Relaxed structures from a DFT study of Zr at the Σ7 (321)[-111] symmetric tilt grain boundary in bcc Mo

They can include metastable forms and reference structures, such as a clean host or a free molecule. Learned potentials proposed many of the starting structures, and made any amorphous part.

A periodic cell (Mo149Zr), relaxed in r2SCAN with the first 20 atoms held:
150
Lattice="7.2764 6.8065 0 -6.3669 6.8065 0 0 0 25.7458" pbc="T T T"
Mo -0.894 1.156 0.536
Mo -4.533 7.961 0.536
Mo -1.804 7.962 0.536
Mo 0.925 7.962 0.536
Mo 3.654 7.962 0.536
Mo -1.869 3.673 0.943
Mo 0.859 3.672 0.943
Mo 3.588 3.673 0.943
Mo -0.05 10.479 0.943
Mo 2.678 10.479 0.943
Mo 0.036 1.312 23.963
Mo -3.602 8.119 23.963
Mo -0.873 8.119 23.963
Mo 1.855 8.119 23.963
Mo 4.584 8.119 23.963
Mo -2.767 5.698 24.999
Mo -0.039 5.698 24.999
Mo 2.69 5.698 24.999
Mo 5.419 5.698 24.999
Mo 1.78 12.504 24.999
Mo -5.472 6.003 2.04
Mo -2.743 6.004 2.04
Mo -0.015 6.004 2.04
Mo 2.714 6.004 2.04
Mo 5.443 6.004 2.041
Mo -0.018 1.696 2.893
Mo -3.657 8.502 2.893
Mo -0.928 8.502 2.893
Mo 1.8 8.502 2.893
Mo 4.529 8.502 2.893
Mo -3.646 4.083 3.631
Mo -0.918 4.083 3.631
Mo 1.811 4.083 3.631
Mo -1.827 10.889 3.631
Mo 0.901 10.889 3.631
Mo -4.574 6.521 4.531
Mo -1.846 6.521 4.532
Mo 0.882 6.521 4.532
Mo 3.611 6.521 4.531
Mo 6.34 6.521 4.531
Mo -1.844 2.158 5.366
Mo 0.885 2.158 5.366
Mo -2.753 8.965 5.366
Mo -0.026 8.965 5.366
Mo 2.703 8.965 5.366
Mo -2.743 4.578 6.183
Mo -0.015 4.578 6.182
Mo 2.713 4.578 6.182
Mo -0.925 11.384 6.182
Mo 1.804 11.385 6.182
Mo -0.017 0.216 7.038
Mo -3.657 7.023 7.04
Mo -0.928 7.023 7.04
Mo 1.799 7.024 7.039
Mo 4.528 7.024 7.038
Mo -0.929 2.646 7.908
Mo 1.799 2.645 7.91
Mo -1.839 9.451 7.91
Mo 0.888 9.452 7.909
Mo 3.618 9.452 7.907
Mo -4.557 5.057 8.685
Mo -1.832 5.056 8.685
Mo 0.896 5.056 8.686
Mo 3.623 5.055 8.682
Mo -0.011 11.863 8.683
Mo -5.463 7.528 9.548
Mo 2.719 7.531 9.549
Mo 5.451 7.53 9.545
Mo -2.736 7.527 9.551
Mo -0.008 7.528 9.551
Mo -2.73 3.098 10.519
Mo -0.001 3.098 10.523
Mo 2.727 3.1 10.524
Mo -0.91 9.904 10.528
Mo 1.821 9.908 10.521
Mo -3.679 5.51 11.076
Mo -0.955 5.511 11.073
Mo 1.777 5.519 11.073
Mo 4.504 5.515 11.057
Mo 0.874 12.325 11.065
Mo -0.878 1.129 12.105
Mo -4.519 7.925 12.112
Mo -1.788 7.919 12.108
Mo 0.942 7.929 12.113
Mo 3.668 7.928 12.102
Mo 5.465 5.654 13.336
Mo 2.698 5.642 13.377
Mo -2.748 5.658 13.403
Mo -0.028 5.658 13.386
Mo 1.804 12.459 13.39
Mo -1.764 3.147 13.807
Mo 0.956 3.131 13.798
Mo -2.692 9.913 13.768
Mo 0.049 9.935 13.809
Mo 2.783 9.943 13.809
Mo -4.537 7.614 14.911
Mo -1.807 7.602 14.912
Mo 0.929 7.609 14.902
Mo 3.639 7.644 14.884
Mo 6.386 7.62 14.907
Zr 4.557 5.096 15.746
Mo -3.635 5.112 15.767
Mo -0.887 5.115 15.761
Mo 1.783 5.114 15.765
Mo 0.974 11.912 15.767
Mo -0.001 2.724 16.51
Mo 2.716 2.707 16.52
Mo -0.885 9.472 16.548
Mo 1.827 9.528 16.519
Mo 4.552 9.54 16.509
Mo -5.435 7.094 17.417
Mo -2.718 7.085 17.414
Mo 0.013 7.109 17.413
Mo 2.742 7.107 17.415
Mo 5.493 7.126 17.436
Mo -1.8 4.654 18.243
Mo 0.922 4.648 18.253
Mo 3.637 4.646 18.292
Mo 0.025 11.458 18.257
Mo 2.751 11.457 18.26
Mo -0.906 2.227 19.062
Mo 1.818 2.229 19.069
Mo -1.814 9.036 19.078
Mo 0.922 9.043 19.082
Mo 3.643 9.047 19.072
Mo -3.626 6.597 19.928
Mo -0.9 6.601 19.926
Mo 1.825 6.607 19.927
Mo 4.559 6.601 19.932
Mo 0.926 13.404 19.934
Mo -2.712 4.169 20.796
Mo 0.013 4.174 20.797
Mo 2.742 4.171 20.791
Mo -0.893 10.977 20.804
Mo 1.835 10.976 20.802
Mo 0.913 1.761 21.572
Mo -2.725 8.57 21.575
Mo 0.005 8.568 21.579
Mo 2.735 8.567 21.578
Mo 5.463 8.567 21.575
Mo -4.546 6.099 22.442
Mo -1.819 6.099 22.442
Mo 0.91 6.096 22.437
Mo 3.637 6.099 22.437
Mo 6.368 6.099 22.441
Mo -0.917 3.724 23.41
Mo 1.812 3.724 23.415
Mo -1.828 10.531 23.407
Mo 0.904 10.53 23.413
Mo 3.633 10.531 23.412

A periodic cell (Mo149Zr), relaxed in r2SCAN with the first 20 atoms held:
150
Lattice="7.2764 6.8065 0 -6.3669 6.8065 0 0 0 25.7458" pbc="T T T"
Mo -0.894 1.156 0.536
Mo -4.533 7.961 0.536
Mo -1.804 7.962 0.536
Mo 0.925 7.962 0.536
Mo 3.654 7.962 0.536
Mo -1.869 3.673 0.943
Mo 0.859 3.672 0.943
Mo 3.588 3.673 0.943
Mo -0.05 10.479 0.943
Mo 2.678 10.479 0.943
Mo 0.036 1.312 23.963
Mo -3.602 8.119 23.963
Mo -0.873 8.119 23.963
Mo 1.855 8.119 23.963
Mo 4.584 8.119 23.963
Mo -2.767 5.698 24.999
Mo -0.039 5.698 24.999
Mo 2.69 5.698 24.999
Mo 5.419 5.698 24.999
Mo 1.78 12.504 24.999
Mo -5.473 6.015 2.041
Mo -2.745 6.016 2.043
Mo -0.017 6.016 2.041
Mo 2.712 6.016 2.041
Mo 5.442 6.015 2.041
Mo -0.021 1.714 2.89
Mo -3.659 8.521 2.89
Mo -0.932 8.521 2.891
Mo 1.798 8.522 2.89
Mo 4.526 8.521 2.891
Mo -3.649 4.103 3.631
Mo -0.919 4.103 3.632
Mo 1.81 4.102 3.627
Mo -1.831 10.91 3.631
Mo 0.899 10.909 3.63
Mo -4.578 6.547 4.53
Mo -1.851 6.549 4.528
Mo 0.879 6.548 4.528
Mo 3.608 6.547 4.528
Mo 6.338 6.547 4.528
Mo -1.847 2.187 5.364
Mo 0.882 2.188 5.365
Mo -2.758 8.995 5.367
Mo -0.03 8.996 5.365
Mo 2.7 8.996 5.364
Mo -2.747 4.611 6.18
Mo -0.022 4.611 6.171
Mo 2.708 4.612 6.182
Mo -0.927 11.418 6.179
Mo 1.804 11.419 6.181
Mo -0.018 0.255 7.038
Mo -3.66 7.061 7.039
Mo -0.933 7.061 7.038
Mo 1.796 7.065 7.033
Mo 4.528 7.061 7.033
Mo -0.932 2.688 7.914
Mo 1.795 2.689 7.916
Mo -1.848 9.498 7.913
Mo 0.88 9.496 7.91
Mo 3.615 9.492 7.911
Mo -4.556 5.092 8.676
Mo -1.834 5.097 8.677
Mo 0.891 5.098 8.672
Mo 3.63 5.096 8.668
Mo -0.008 11.902 8.673
Mo -0.027 7.594 9.543
Mo 2.713 7.59 9.534
Mo 5.454 7.582 9.54
Mo -5.465 7.58 9.552
Mo -2.744 7.579 9.552
Mo 1.815 9.945 10.541
Mo -2.728 3.127 10.553
Mo 0.001 3.13 10.562
Mo 2.731 3.146 10.557
Mo -0.911 9.945 10.557
Mo 1.727 5.593 10.972
Mo 4.525 5.59 11.024
Mo 0.882 12.375 11.044
Mo -3.687 5.561 11.062
Mo -0.976 5.564 11.051
Mo -0.871 1.13 12.133
Mo -4.513 7.931 12.133
Mo -1.78 7.937 12.132
Mo 0.94 7.944 12.136
Mo 3.679 7.953 12.109
Zr 2.713 5.495 13.319
Mo -2.744 5.595 13.388
Mo -0.08 5.581 13.379
Mo 5.504 5.579 13.369
Mo 1.798 12.394 13.383
Mo -1.787 3.077 13.847
Mo 0.912 3.05 13.889
Mo -2.65 9.787 13.917
Mo 0.053 9.893 13.873
Mo 2.768 9.905 13.858
Mo -4.552 7.539 14.932
Mo 0.909 7.545 14.918
Mo 6.373 7.545 14.926
Mo -1.814 7.556 14.932
Mo 3.663 7.576 14.939
Mo -3.629 5.072 15.77
Mo -0.909 5.06 15.775
Mo 1.813 5.064 15.806
Mo 4.56 5.071 15.769
Mo 0.923 11.873 15.781
Mo -0.012 2.673 16.526
Mo 2.729 2.671 16.542
Mo -0.902 9.485 16.544
Mo 1.816 9.491 16.528
Mo 4.538 9.475 16.515
Mo -5.444 7.051 17.424
Mo -2.714 7.053 17.425
Mo 0.015 7.061 17.42
Mo 2.748 7.055 17.421
Mo 5.477 7.051 17.427
Mo -1.803 4.621 18.259
Mo 0.927 4.621 18.25
Mo 3.658 4.618 18.259
Mo 0.015 11.424 18.258
Mo 2.747 11.421 18.256
Mo -0.906 2.206 19.07
Mo 1.823 2.206 19.072
Mo -1.812 9.01 19.078
Mo 0.918 9.008 19.076
Mo 3.645 9.009 19.071
Mo -3.629 6.572 19.933
Mo -0.898 6.569 19.929
Mo 1.83 6.572 19.928
Mo 4.558 6.572 19.931
Mo 0.921 13.378 19.932
Mo 2.739 4.15 20.799
Mo -2.718 4.15 20.801
Mo 0.011 4.151 20.806
Mo -0.897 10.956 20.801
Mo 1.832 10.957 20.801
Mo 0.913 1.742 21.577
Mo -2.724 8.548 21.577
Mo 0.006 8.549 21.578
Mo 2.735 8.549 21.577
Mo 5.462 8.549 21.577
Mo -4.549 6.087 22.443
Mo -1.821 6.087 22.445
Mo 0.908 6.087 22.442
Mo 3.636 6.087 22.443
Mo 6.365 6.087 22.444
Mo -0.915 3.717 23.412
Mo 1.813 3.718 23.417
Mo -1.826 10.524 23.413
Mo 0.903 10.524 23.413
Mo 3.631 10.524 23.414

A slab (Mo149Zr), relaxed in r2SCAN with the first 20 atoms held:
150
Lattice="7.2764 6.8065 0 -6.3669 6.8065 0 0 0 37.22" pbc="T T F"
Mo 0.014 1.483 17.141
Mo -3.624 8.29 17.141
Mo -0.895 8.29 17.141
Mo 1.833 8.29 17.141
Mo 4.562 8.29 17.141
Mo -2.746 5.765 18.059
Mo -0.018 5.765 18.059
Mo 2.711 5.765 18.059
Mo 5.44 5.765 18.059
Mo 1.801 12.571 18.059
Mo -0.871 1.008 19.441
Mo -4.51 7.814 19.441
Mo -1.781 7.814 19.441
Mo 0.948 7.814 19.441
Mo 3.676 7.814 19.441
Mo -1.858 3.556 19.504
Mo 0.871 3.555 19.504
Mo 3.599 3.556 19.504
Mo -0.039 10.362 19.504
Mo 2.69 10.362 19.504
Mo -2.734 5.775 6.503
Mo -0.005 5.774 6.503
Mo 2.723 5.775 6.503
Mo 5.452 5.775 6.503
Mo 1.814 12.581 6.503
Mo -1.852 3.375 7.245
Mo 0.876 3.375 7.245
Mo 3.605 3.375 7.245
Mo -0.033 10.182 7.245
Mo 2.696 10.182 7.245
Mo -4.536 7.757 7.955
Mo -1.808 7.757 7.955
Mo 0.921 7.757 7.955
Mo 3.65 7.758 7.955
Mo 6.378 7.758 7.955
Mo -3.6 5.329 8.82
Mo -0.871 5.329 8.82
Mo 1.857 5.329 8.82
Mo 4.586 5.329 8.82
Mo 0.948 12.135 8.82
Mo -2.687 2.898 9.653
Mo 0.042 2.898 9.653
Mo 2.771 2.898 9.653
Mo -0.868 9.704 9.653
Mo 1.861 9.704 9.653
Mo -5.423 7.271 10.501
Mo -2.695 7.271 10.501
Mo 0.034 7.271 10.501
Mo 2.763 7.271 10.501
Mo 5.492 7.271 10.501
Mo -1.807 4.832 11.369
Mo 0.922 4.832 11.369
Mo 3.651 4.832 11.369
Mo 0.013 11.638 11.369
Mo 2.741 11.638 11.369
Mo -0.898 2.402 12.2
Mo 1.831 2.402 12.2
Mo -1.808 9.209 12.2
Mo 0.921 9.209 12.2
Mo 3.65 9.209 12.2
Mo -3.63 6.78 13.039
Mo -0.901 6.78 13.039
Mo 1.828 6.78 13.039
Mo 4.556 6.78 13.039
Mo 0.918 13.586 13.039
Mo -2.714 4.348 13.892
Mo 0.015 4.348 13.892
Mo 2.744 4.348 13.892
Mo -0.895 11.154 13.892
Mo 1.834 11.154 13.892
Mo 0.92 1.928 14.705
Mo -2.718 8.734 14.705
Mo 0.011 8.734 14.705
Mo 2.739 8.734 14.705
Mo 5.468 8.734 14.705
Mo -4.546 6.285 15.543
Mo -1.817 6.285 15.542
Mo 0.912 6.285 15.543
Mo 3.641 6.285 15.542
Mo 6.369 6.285 15.543
Mo -0.895 3.864 16.473
Mo 1.834 3.864 16.473
Mo -1.804 10.671 16.474
Mo 0.924 10.671 16.474
Mo 3.653 10.671 16.473
Mo -2.745 5.807 20.861
Mo -0.022 5.809 20.867
Mo 2.707 5.809 20.866
Mo 5.437 5.809 20.866
Mo 1.799 12.617 20.868
Mo 0.006 1.53 21.751
Mo -3.633 8.336 21.752
Mo -0.906 8.335 21.752
Mo 1.824 8.336 21.752
Mo 4.554 8.335 21.75
Mo -3.629 3.904 22.439
Mo -0.899 3.904 22.443
Mo 1.83 3.904 22.439
Mo -1.809 10.711 22.439
Mo 0.918 10.709 22.436
Mo -4.56 6.328 23.357
Mo -1.836 6.33 23.37
Mo 0.897 6.33 23.366
Mo 3.625 6.33 23.364
Mo 6.355 6.33 23.365
Mo -1.829 1.969 24.186
Mo 0.904 1.962 24.195
Mo -2.739 8.772 24.196
Mo -0.01 8.774 24.191
Mo 2.721 8.774 24.188
Mo -2.733 4.388 25.008
Mo -0.006 4.385 25.003
Mo 2.724 4.381 25.003
Mo -0.914 11.186 25.007
Mo 1.818 11.191 25.013
Mo -0.002 0.009 25.852
Mo -3.638 6.814 25.881
Mo -0.91 6.814 25.864
Mo 1.809 6.815 25.862
Mo 4.542 6.81 25.855
Mo -0.897 2.456 26.717
Mo 1.826 2.46 26.719
Mo -1.81 9.252 26.715
Mo 0.926 9.252 26.713
Mo 3.654 9.258 26.717
Mo -4.528 4.868 27.566
Mo -1.792 4.878 27.568
Mo 0.938 4.879 27.562
Mo 3.658 4.877 27.562
Mo 0.02 11.67 27.566
Mo -5.45 7.306 28.396
Mo -2.726 7.308 28.389
Mo -0.014 7.314 28.439
Mo 2.745 7.306 28.39
Mo 5.477 7.309 28.389
Mo -0.893 9.765 29.237
Mo 2.73 2.916 29.261
Mo -0.024 2.958 29.261
Mo 1.829 9.745 29.263
Mo 4.54 9.729 29.262
Mo -0.939 5.319 29.985
Mo 1.773 5.343 29.984
Mo -3.66 5.376 29.972
Mo 4.49 5.352 29.978
Mo 0.853 12.153 29.977
Mo 3.615 7.74 30.715
Mo -4.663 7.764 30.712
Mo 0.975 7.756 30.712
Mo 6.321 7.75 30.704
Zr -1.889 7.841 31.031

A slab (Mo149Zr), relaxed in r2SCAN with the first 20 atoms held:
150
Lattice="7.2764 6.8065 0 -6.3669 6.8065 0 0 0 37.22" pbc="T T F"
Mo 0.014 1.483 17.141
Mo -3.624 8.29 17.141
Mo -0.895 8.29 17.141
Mo 1.833 8.29 17.141
Mo 4.562 8.29 17.141
Mo -2.746 5.765 18.059
Mo -0.018 5.765 18.059
Mo 2.711 5.765 18.059
Mo 5.44 5.765 18.059
Mo 1.801 12.571 18.059
Mo -0.871 1.008 19.441
Mo -4.51 7.814 19.441
Mo -1.781 7.814 19.441
Mo 0.948 7.814 19.441
Mo 3.676 7.814 19.441
Mo -1.858 3.556 19.504
Mo 0.871 3.555 19.504
Mo 3.599 3.556 19.504
Mo -0.039 10.362 19.504
Mo 2.69 10.362 19.504
Mo -2.735 5.775 6.503
Mo -0.006 5.775 6.503
Mo 2.723 5.775 6.503
Mo 5.451 5.775 6.503
Mo 1.813 12.581 6.503
Mo -1.853 3.375 7.245
Mo 0.876 3.375 7.245
Mo 3.605 3.375 7.245
Mo -0.033 10.182 7.245
Mo 2.695 10.182 7.245
Mo -4.537 7.758 7.955
Mo -1.808 7.758 7.955
Mo 0.92 7.758 7.955
Mo 3.649 7.758 7.955
Mo 6.378 7.758 7.955
Mo -3.6 5.329 8.82
Mo -0.872 5.329 8.82
Mo 1.857 5.329 8.82
Mo 4.586 5.329 8.82
Mo 0.947 12.135 8.82
Mo -2.687 2.898 9.653
Mo 0.042 2.898 9.653
Mo 2.77 2.898 9.653
Mo -0.868 9.704 9.653
Mo 1.861 9.704 9.653
Mo -5.423 7.271 10.501
Mo -2.695 7.271 10.501
Mo 0.034 7.271 10.501
Mo 2.763 7.271 10.501
Mo 5.491 7.271 10.501
Mo -1.807 4.832 11.369
Mo 0.922 4.832 11.369
Mo 3.651 4.832 11.369
Mo 0.012 11.638 11.369
Mo 2.741 11.638 11.369
Mo -0.898 2.402 12.2
Mo 1.83 2.402 12.2
Mo -1.808 9.209 12.2
Mo 0.921 9.209 12.2
Mo 3.65 9.209 12.2
Mo -3.63 6.78 13.039
Mo -0.901 6.78 13.039
Mo 1.827 6.78 13.039
Mo 4.556 6.78 13.039
Mo 0.918 13.586 13.039
Mo -2.714 4.348 13.892
Mo 0.015 4.348 13.892
Mo 2.744 4.347 13.891
Mo -0.895 11.154 13.891
Mo 1.834 11.154 13.892
Mo 0.92 1.928 14.705
Mo -2.718 8.734 14.705
Mo 0.011 8.734 14.705
Mo 2.739 8.734 14.705
Mo 5.468 8.734 14.705
Mo -4.545 6.285 15.543
Mo -1.817 6.285 15.543
Mo 0.912 6.285 15.542
Mo 3.641 6.285 15.542
Mo 6.369 6.285 15.542
Mo -0.894 3.864 16.474
Mo 1.834 3.864 16.474
Mo -1.804 10.671 16.474
Mo 0.924 10.671 16.473
Mo 3.653 10.671 16.473
Mo -2.753 5.81 20.866
Mo -0.026 5.811 20.865
Mo 2.704 5.81 20.866
Mo 5.431 5.809 20.867
Mo 1.794 12.617 20.867
Mo 0.001 1.531 21.751
Mo -3.638 8.338 21.752
Mo -0.908 8.339 21.752
Mo 1.821 8.338 21.751
Mo 4.55 8.337 21.752
Mo -3.632 3.908 22.44
Mo -0.904 3.908 22.439
Mo 1.824 3.908 22.431
Mo -1.817 10.716 22.445
Mo 0.916 10.715 22.441
Mo -4.566 6.333 23.365
Mo -1.837 6.335 23.363
Mo 0.896 6.332 23.369
Mo 3.62 6.332 23.37
Mo 6.348 6.332 23.369
Mo -1.836 1.97 24.193
Mo 0.89 1.976 24.194
Mo -2.746 8.785 24.19
Mo -0.014 8.781 24.187
Mo 2.716 8.777 24.191
Mo -2.735 4.386 25.004
Mo -0.006 4.392 25.001
Mo 2.723 4.392 25.021
Mo -0.915 11.195 25.009
Mo 1.805 11.193 25.012
Mo -3.653 6.82 25.852
Mo -0.921 6.825 25.854
Mo 1.807 6.828 25.864
Mo 4.533 6.817 25.866
Mo 7.263 6.817 25.86
Mo -0.909 2.446 26.721
Mo 1.815 2.455 26.713
Mo -1.812 9.263 26.706
Mo 0.929 9.261 26.714
Mo 3.646 9.262 26.722
Mo -4.527 4.885 27.552
Mo -1.803 4.887 27.558
Mo 0.923 4.884 27.56
Mo 3.651 4.877 27.568
Mo -0.011 11.696 27.597
Mo -5.447 7.32 28.399
Mo -2.72 7.321 28.389
Mo 0.02 7.331 28.395
Mo 2.773 7.293 28.439
Mo 5.471 7.316 28.416
Mo 2.701 2.947 29.236
Mo -0.901 9.7 29.222
Mo -0.022 2.944 29.258
Mo -2.742 2.955 29.259
Mo 1.806 9.767 29.263
Mo -3.697 5.38 29.974
Mo -0.968 5.37 29.963
Mo 1.679 5.357 29.984
Mo 0.953 12.18 29.984
Zr 4.496 5.268 30.338
Mo -4.572 7.795 30.723
Mo -1.873 7.78 30.704
Mo 0.874 7.785 30.721
Mo 6.329 7.792 30.715
Mo 3.586 7.884 30.743

A slab (Mo150Zr), relaxed in r2SCAN with the first 20 atoms held:
151
Lattice="7.2764 6.8065 0 -6.3669 6.8065 0 0 0 37.22" pbc="T T F"
Mo 0.014 1.483 17.141
Mo -3.624 8.29 17.141
Mo -0.895 8.29 17.141
Mo 1.833 8.29 17.141
Mo 4.562 8.29 17.141
Mo -2.746 5.765 18.059
Mo -0.018 5.765 18.059
Mo 2.711 5.765 18.059
Mo 5.44 5.765 18.059
Mo 1.801 12.571 18.059
Mo -0.871 1.008 19.441
Mo -4.51 7.814 19.441
Mo -1.781 7.814 19.441
Mo 0.948 7.814 19.441
Mo 3.676 7.814 19.441
Mo -1.858 3.556 19.504
Mo 0.871 3.555 19.504
Mo 3.599 3.556 19.504
Mo -0.039 10.362 19.504
Mo 2.69 10.362 19.504
Mo -2.736 5.771 6.504
Mo -0.007 5.771 6.504
Mo 2.722 5.771 6.504
Mo 5.45 5.771 6.504
Mo 1.812 12.578 6.504
Mo -1.854 3.372 7.246
Mo 0.875 3.372 7.246
Mo 3.604 3.372 7.246
Mo -0.035 10.178 7.246
Mo 2.694 10.178 7.246
Mo -4.538 7.754 7.955
Mo -1.809 7.754 7.955
Mo 0.92 7.754 7.955
Mo 3.648 7.754 7.955
Mo 6.377 7.754 7.955
Mo -3.601 5.326 8.821
Mo -0.873 5.326 8.821
Mo 1.856 5.326 8.821
Mo 4.585 5.326 8.821
Mo 0.946 12.132 8.821
Mo -2.688 2.895 9.653
Mo 0.041 2.895 9.653
Mo 2.769 2.895 9.653
Mo -0.869 9.701 9.653
Mo 1.86 9.701 9.653
Mo -5.424 7.268 10.501
Mo -2.696 7.268 10.501
Mo 0.033 7.268 10.501
Mo 2.762 7.268 10.501
Mo 5.49 7.268 10.501
Mo -1.808 4.83 11.369
Mo 0.921 4.83 11.369
Mo 3.65 4.83 11.369
Mo 0.012 11.636 11.369
Mo 2.74 11.636 11.369
Mo -0.899 2.4 12.2
Mo 1.829 2.4 12.2
Mo -1.809 9.207 12.2
Mo 0.92 9.207 12.2
Mo 3.649 9.207 12.2
Mo -3.631 6.778 13.039
Mo -0.902 6.778 13.039
Mo 1.827 6.778 13.039
Mo 4.555 6.778 13.039
Mo 0.917 13.585 13.039
Mo -2.714 4.346 13.892
Mo 0.014 4.346 13.892
Mo 2.743 4.346 13.892
Mo -0.895 11.153 13.892
Mo 1.833 11.153 13.892
Mo 0.92 1.927 14.705
Mo -2.719 8.733 14.705
Mo 0.01 8.733 14.705
Mo 2.739 8.733 14.705
Mo 5.468 8.733 14.705
Mo -4.546 6.284 15.543
Mo -1.817 6.284 15.543
Mo 0.911 6.284 15.543
Mo 3.64 6.284 15.543
Mo 6.369 6.284 15.543
Mo -0.895 3.864 16.474
Mo 1.834 3.864 16.474
Mo -1.804 10.67 16.474
Mo 0.924 10.67 16.473
Mo 3.653 10.67 16.474
Mo -2.756 5.811 20.867
Mo -0.026 5.811 20.867
Mo 2.702 5.813 20.869
Mo 5.433 5.811 20.865
Mo 1.792 12.618 20.867
Mo -0.909 8.341 21.75
Mo 4.547 8.34 21.75
Mo -0.004 1.534 21.752
Mo -3.639 8.341 21.751
Mo 1.819 8.342 21.752
Mo -3.636 3.909 22.438
Mo -0.908 3.909 22.443
Mo 1.822 3.908 22.441
Mo -1.815 10.716 22.438
Mo 0.914 10.716 22.44
Mo -4.568 6.333 23.367
Mo -1.839 6.335 23.366
Mo 0.889 6.336 23.365
Mo 3.617 6.335 23.361
Mo 6.346 6.335 23.367
Mo -1.838 1.976 24.197
Mo 0.895 1.976 24.192
Mo -2.745 8.78 24.187
Mo -0.016 8.78 24.19
Mo 2.713 8.779 24.195
Mo -2.742 4.393 25.014
Mo -0.012 4.391 25.005
Mo 2.72 4.39 25.006
Mo -0.918 11.195 25.007
Mo 1.81 11.196 25.011
Mo -0.011 0.015 25.861
Mo -3.652 6.825 25.86
Mo -0.927 6.824 25.86
Mo 1.803 6.823 25.862
Mo 4.536 6.818 25.87
Mo -0.909 2.452 26.717
Mo 1.832 2.452 26.711
Mo -1.814 9.267 26.72
Mo 0.912 9.265 26.726
Mo 3.64 9.265 26.731
Mo 0.924 4.879 27.542
Mo -4.537 4.888 27.573
Mo -1.811 4.891 27.556
Mo 3.654 4.88 27.561
Mo 0.015 11.692 27.568
Mo -5.446 7.322 28.395
Mo -2.71 7.318 28.408
Mo 0.011 7.327 28.407
Mo 2.742 7.322 28.405
Mo 5.452 7.3 28.391
Mo -0.048 2.926 29.215
Mo 2.728 2.934 29.31
Mo 4.508 9.748 29.277
Mo -0.912 9.751 29.271
Mo 1.793 9.751 29.275
Mo -3.698 5.373 29.978
Mo -0.95 5.364 30.008
Mo 1.788 5.364 29.989
Mo 4.507 5.355 29.994
Mo 0.835 12.173 30.001
Mo 3.608 7.745 30.716
Mo 0.839 7.756 30.727
Mo 6.366 7.778 30.736
Mo -4.578 7.782 30.776
Mo -1.85 7.755 30.751
Zr 0.898 3.414 31.693
